Relaxed structures: Re(0001) on ZrO2(−111) (baddeleyite structure)

The metal film is strained to fit the substrate, and the learned potential PET-MAD placed it. DFT then relaxed the substrate's upper half and the film's two nearest planes, with the rest of the film rigid.

The substrate's slab alone (72 O and 36 Zr atoms), relaxed in r2SCAN+rVV10:
108
Lattice="-3.4999 6.5657 0 -16.7639 -6.5657 0 0 0 27.9932" pbc="T T F"
O -15.036 -4.994 5.5
O -11.781 1.572 5.5
O -5.027 1.572 5.5
O -12.062 -4.118 5.937
O -8.807 2.448 5.937
O -2.052 2.448 5.937
O -13.54 -0.765 6.017
O -6.785 -0.765 6.017
O -3.531 5.801 6.017
Zr -16.807 -5.068 6.373
O -16.651 -2.932 6.358
O -9.896 -2.932 6.358
Zr -13.553 1.498 6.373
Zr -6.798 1.498 6.373
O -6.641 3.634 6.358
Zr -18.663 -2.159 6.643
Zr -11.909 -2.158 6.643
Zr -8.654 4.407 6.643
O -17.293 -0.566 6.698
O -10.539 -0.566 6.698
O -3.784 -0.566 6.698
Zr -13.665 -5.064 6.938
Zr -15.328 -1.451 6.913
Zr -8.573 -1.451 6.913
Zr -10.41 1.501 6.938
Zr -3.656 1.501 6.938
Zr -5.319 5.115 6.913
O -13.868 -2.895 7.44
O -10.614 3.671 7.44
O -3.859 3.671 7.44
O -15.164 0.525 7.634
O -8.409 0.525 7.634
O -1.655 0.525 7.634
O -15.634 -5.116 7.989
O -12.379 1.45 7.989
O -5.624 1.45 7.989
O -18.417 -2.476 8.623
O -11.662 -2.476 8.623
O -8.408 4.09 8.623
O -15.614 -1.76 9.001
O -8.859 -1.76 9.001
O -5.605 4.805 9.001
O -13.394 -4.858 9.226
O -10.139 1.708 9.226
O -3.384 1.708 9.226
Zr -13.639 -2.649 9.546
Zr -6.884 -2.649 9.546
Zr -3.63 3.917 9.546
O -13.421 -0.604 9.634
O -6.667 -0.604 9.634
O -3.412 5.962 9.634
Zr -15.389 0.289 9.808
Zr -8.634 0.289 9.808
Zr -1.88 0.289 9.808
Zr -15.375 -5.611 9.969
Zr -12.12 0.954 9.969
Zr -5.365 0.954 9.969
O -17.344 -4.694 10.137
O -14.09 1.872 10.137
O -7.335 1.872 10.137
Zr -17.142 -2.643 10.245
Zr -10.387 -2.643 10.245
Zr -7.132 3.922 10.245
O -17.346 -0.462 10.552
O -10.591 -0.462 10.552
O -3.837 -0.462 10.552
O -15.15 -3.553 10.78
O -11.896 3.013 10.78
O -5.141 3.013 10.78
O -12.351 -2.826 11.163
O -9.097 3.739 11.163
O -2.342 3.739 11.163
O -15.123 -0.193 11.793
O -8.368 -0.193 11.793
O -1.614 -0.193 11.793
O -15.589 -5.844 12.14
O -12.335 0.722 12.14
O -5.58 0.722 12.14
O -16.896 -2.414 12.352
O -10.141 -2.414 12.352
O -6.887 4.152 12.352
Zr -15.429 -3.862 12.86
Zr -17.088 -0.248 12.851
Zr -10.333 -0.248 12.851
Zr -3.579 -0.248 12.851
Zr -12.174 2.703 12.86
Zr -5.42 2.703 12.86
O -13.465 -4.746 13.087
Zr -12.097 -3.151 13.143
O -10.211 1.82 13.087
O -3.456 1.82 13.087
Zr -8.842 3.414 13.143
Zr -2.088 3.414 13.143
O -14.11 -2.38 13.422
O -7.355 -2.38 13.422
Zr -13.947 -0.242 13.407
Zr -7.192 -0.242 13.407
O -4.1 4.185 13.422
Zr -3.937 6.323 13.407
O -17.215 -4.553 13.759
O -13.961 2.013 13.759
O -7.206 2.013 13.759
O -18.699 -1.191 13.851
O -11.944 -1.191 13.851
O -5.189 -1.191 13.851
O -15.719 -0.316 14.285
O -8.964 -0.316 14.285
O -2.21 -0.316 14.285

The strained film alone (76 Re atoms), relaxed in r2SCAN+rVV10:
76
Lattice="-3.4999 6.5657 0 -16.7639 -6.5657 0 0 0 27.9932" pbc="T T F"
Re -14.558 -5.057 16.589
Re -17.244 -4.02 16.589
Re -12.28 -3.329 16.589
Re -7.316 -2.638 16.589
Re -14.966 -2.292 16.589
Re -10.001 -1.601 16.589
Re -17.651 -1.256 16.589
Re -5.037 -0.91 16.589
Re -12.687 -0.565 16.589
Re -7.723 0.127 16.589
Re -15.373 0.472 16.589
Re -2.759 0.818 16.589
Re -10.408 1.163 16.589
Re -5.444 1.854 16.589
Re -13.094 2.2 16.589
Re -8.13 2.891 16.589
Re -3.166 3.582 16.589
Re -5.851 4.619 16.589
Re -3.573 6.347 16.589
Re -12.925 -4.839 18.631
Re -15.611 -3.802 18.631
Re -10.647 -3.111 18.631
Re -18.296 -2.766 18.631
Re -13.332 -2.074 18.631
Re -8.368 -1.383 18.631
Re -16.018 -1.038 18.631
Re -3.404 -0.692 18.631
Re -11.054 -0.347 18.631
Re -18.703 -0.001 18.631
Re -6.09 0.344 18.631
Re -13.739 0.69 18.631
Re -1.125 1.036 18.631
Re -8.775 1.381 18.631
Re -3.811 2.072 18.631
Re -11.461 2.418 18.631
Re -6.497 3.109 18.631
Re -9.182 4.146 18.631
Re -4.218 4.837 18.631
Re -14.569 -5.069 20.858
Re -17.255 -4.032 20.858
Re -12.29 -3.341 20.858
Re -7.326 -2.65 20.858
Re -14.976 -2.304 20.858
Re -10.012 -1.613 20.858
Re -17.662 -1.267 20.858
Re -5.048 -0.922 20.858
Re -12.698 -0.576 20.858
Re -7.733 0.115 20.858
Re -15.383 0.46 20.858
Re -2.769 0.806 20.858
Re -10.419 1.151 20.858
Re -5.455 1.843 20.858
Re -13.105 2.188 20.858
Re -8.141 2.879 20.858
Re -3.176 3.57 20.858
Re -5.862 4.607 20.858
Re -3.584 6.335 20.858
Re -12.914 -4.838 23.083
Re -15.6 -3.801 23.083
Re -10.636 -3.11 23.083
Re -18.286 -2.765 23.083
Re -13.321 -2.074 23.083
Re -8.357 -1.383 23.083
Re -16.007 -1.037 23.083
Re -3.393 -0.692 23.083
Re -11.043 -0.346 23.083
Re -18.693 0 23.083
Re -6.079 0.345 23.083
Re -13.729 0.691 23.083
Re -1.115 1.036 23.083
Re -8.764 1.382 23.083
Re -3.8 2.073 23.083
Re -11.45 2.419 23.083
Re -6.486 3.11 23.083
Re -9.172 4.146 23.083
Re -4.207 4.837 23.083
